Relaxed structures: Pm-3m BaSnO3(110) on P42/mnm SnO2(100)

2 cells of BaSnO3(110) on 3 of SnO2(100), with [1-10] along [01-1]; the film is strained by −0.2% and −4.8% in the plane and +1.7% along its normal. The learned potential PET-MAD placed the film on the substrate, for up to three pairs of terminations. DFT then relaxed up to 6 Å on each side of the interface, with the rest of the substrate held and the rest of the film rigid, and the same atoms of each slab alone.

The interface (14 Ba, 90 O and 38 Sn atoms), relaxed in r2SCAN+rVV10:
142
Lattice="3.2048 4.7519 0 -6.4097 4.7519 0 0 0 53.76" pbc="T T F"
O -0.001 1.725 7.088
O -3.206 6.477 7.088
O -0.001 6.477 7.088
Sn -1.603 2.321 8.122
Sn -4.808 7.073 8.122
Sn -1.603 7.073 8.122
O -3.205 3.425 8.981
O 0 3.425 8.981
O -3.205 8.177 8.981
O -4.809 5.725 9.639
O -1.604 5.725 9.639
O 1.601 5.725 9.639
Sn -0.001 0.005 10.524
Sn -3.206 4.757 10.524
Sn -0.001 4.757 10.524
O -4.809 3.822 11.432
O -1.604 3.822 11.432
O 1.601 3.822 11.432
O 0 1.451 11.983
O -3.205 6.203 11.983
O 0 6.203 11.983
Sn -1.602 2.376 12.896
Sn 1.602 2.376 12.896
Sn -1.602 7.128 12.896
O -3.205 3.299 13.819
O 0 3.3 13.819
O -3.205 8.052 13.819
O -4.807 5.676 14.348
O -1.602 5.676 14.348
O 1.602 5.676 14.348
Sn 0 0 15.272
Sn -3.205 4.752 15.272
Sn 0 4.752 15.272
O -4.807 3.828 16.195
O -1.602 3.828 16.195
O 1.602 3.828 16.195
O 0 1.452 16.724
O -3.205 6.204 16.724
O 0 6.204 16.724
Sn -1.602 2.376 17.648
Sn 1.602 2.376 17.648
Sn -1.602 7.128 17.648
O -3.205 3.299 18.571
O 0 3.3 18.571
O -3.205 8.052 18.571
O -4.807 5.676 19.1
O -1.602 5.676 19.1
O 1.602 5.676 19.1
Sn 0 0 20.024
Sn -3.205 4.752 20.024
Sn 0 4.752 20.024
O -4.816 3.84 20.933
O -1.603 3.82 20.93
O 1.613 3.806 20.933
O -0.004 1.414 21.498
O -3.199 6.199 21.505
O -0.003 6.21 21.466
Sn -1.615 2.373 22.404
Sn -4.804 7.099 22.394
Sn -1.597 7.176 22.386
O 0.026 3.303 23.216
O -3.219 3.399 23.226
O -3.224 8.046 23.393
O 1.577 5.653 23.852
O -1.545 5.798 23.85
O -4.833 5.708 23.961
Sn -0.028 4.701 24.666
Sn -3.155 4.799 24.753
Sn 3.178 4.721 24.86
O -1.588 3.687 25.345
O 1.396 3.821 25.846
O -4.696 3.872 25.882
O -0.395 1.228 26.382
O -2.798 5.97 26.37
O -0.039 5.985 27.119
Sn -1.683 7.204 27.498
Sn 1.652 4.888 27.653
Ba -1.612 3.617 27.77
Ba -4.801 6.082 27.833
O -3.248 8.355 28.03
O -3.919 3.592 29.035
O 0.677 3.74 29.097
O -0.948 1.344 29.205
O -2.252 5.978 29.171
Sn -0.021 2.487 30.643
Sn -3.192 4.84 30.603
O -4.814 6.038 30.589
Ba -3.193 8.4 30.645
Ba -0.024 6.048 30.674
O -1.62 3.65 30.763
O -0.807 1.287 32.11
O -4.012 3.663 32.11
O 0.795 3.663 32.11
O -2.41 6.039 32.11
Ba -1.608 3.663 33.593
Sn 1.596 4.851 33.593
Ba -4.813 6.039 33.593
O -0.006 6.039 33.593
Sn -1.608 7.227 33.593
O -3.211 8.415 33.593
O -0.807 1.287 35.076
O -4.012 3.663 35.076
O 0.795 3.663 35.076
O -2.41 6.039 35.076
Sn -0.006 2.475 36.559
O -1.608 3.663 36.559
Sn -3.211 4.851 36.559
O -4.813 6.039 36.559
Ba -0.006 6.039 36.559
Ba -3.211 8.415 36.559
O -0.807 1.287 38.042
O -4.012 3.663 38.042
O 0.795 3.663 38.042
O -2.41 6.039 38.042
Ba -1.608 3.663 39.525
Sn 1.596 4.851 39.525
Ba -4.813 6.039 39.525
O -0.006 6.039 39.525
Sn -1.608 7.227 39.525
O -3.211 8.415 39.525
O -0.807 1.287 41.009
O -4.012 3.663 41.009
O 0.795 3.663 41.009
O -2.41 6.039 41.009
Ba 0.012 6.056 42.447
Ba -3.193 8.431 42.447
Sn -0.009 2.477 42.503
O -1.614 3.659 42.491
Sn -3.214 4.853 42.503
O -4.819 6.035 42.491
O 0.857 3.749 43.835
O -2.348 6.125 43.835
O -0.765 1.36 44.088
O -3.97 3.736 44.088
Sn 1.551 4.806 45.398
Sn -1.653 7.182 45.398
O 0.19 6.324 45.609
O -3.015 8.7 45.609
Ba -1.591 3.803 45.652
Ba -4.796 6.179 45.652
O 0.708 3.595 46.671
O -2.497 5.971 46.671

The strained slab of Pm-3m BaSnO3(110) alone (14 Ba, 42 O and 14 Sn atoms), relaxed in r2SCAN+rVV10:
70
Lattice="3.2048 4.7519 0 -6.4097 4.7519 0 0 0 33.6" pbc="T T F"
O 0.71 3.592 6.694
O -2.493 5.968 6.694
Ba -1.592 3.781 7.694
Ba -4.796 6.157 7.692
O 0.181 6.296 7.78
O -3.023 8.672 7.777
Sn 1.553 4.79 7.966
Sn -1.652 7.167 7.966
O -0.763 1.339 9.276
O -3.969 3.715 9.276
O 0.853 3.733 9.526
O -2.352 6.11 9.526
Sn -0.009 2.463 10.854
O -1.614 3.647 10.877
Sn -3.214 4.839 10.854
O -4.819 6.023 10.878
Ba 0.01 6.045 10.902
Ba -3.195 8.421 10.902
O -0.806 1.276 12.349
O -4.011 3.652 12.349
O 0.797 3.652 12.349
O -2.408 6.028 12.349
Ba -1.607 3.652 13.832
Sn 1.598 4.84 13.832
Ba -4.812 6.028 13.832
O -0.004 6.028 13.832
Sn -1.607 7.216 13.832
O -3.209 8.404 13.832
O -0.806 1.276 15.315
O -4.011 3.652 15.315
O 0.797 3.652 15.315
O -2.408 6.028 15.315
Sn -0.004 2.464 16.799
O -1.607 3.652 16.799
Sn -3.209 4.84 16.799
O -4.812 6.028 16.799
Ba -0.004 6.028 16.799
Ba -3.209 8.404 16.799
O -0.806 1.276 18.282
O -4.011 3.652 18.282
O 0.797 3.652 18.282
O -2.408 6.028 18.282
Ba -1.607 3.652 19.765
Sn 1.598 4.84 19.765
Ba -4.812 6.028 19.765
O -0.004 6.028 19.765
Sn -1.607 7.216 19.765
O -3.209 8.404 19.765
O -0.806 1.276 21.248
O -4.011 3.652 21.248
O 0.797 3.652 21.248
O -2.408 6.028 21.248
Sn -0.007 2.466 22.742
O -1.613 3.648 22.731
Sn -3.212 4.842 22.742
O -4.817 6.024 22.731
Ba 0.013 6.045 22.686
Ba -3.192 8.421 22.686
O 0.859 3.739 24.074
O -2.346 6.114 24.074
O -0.764 1.35 24.328
O -3.969 3.726 24.328
Sn 1.553 4.795 25.638
Sn -1.652 7.171 25.638
O 0.192 6.314 25.849
O -3.013 8.69 25.849
Ba -1.59 3.793 25.892
Ba -4.795 6.168 25.892
O 0.709 3.584 26.911
O -2.496 5.96 26.911
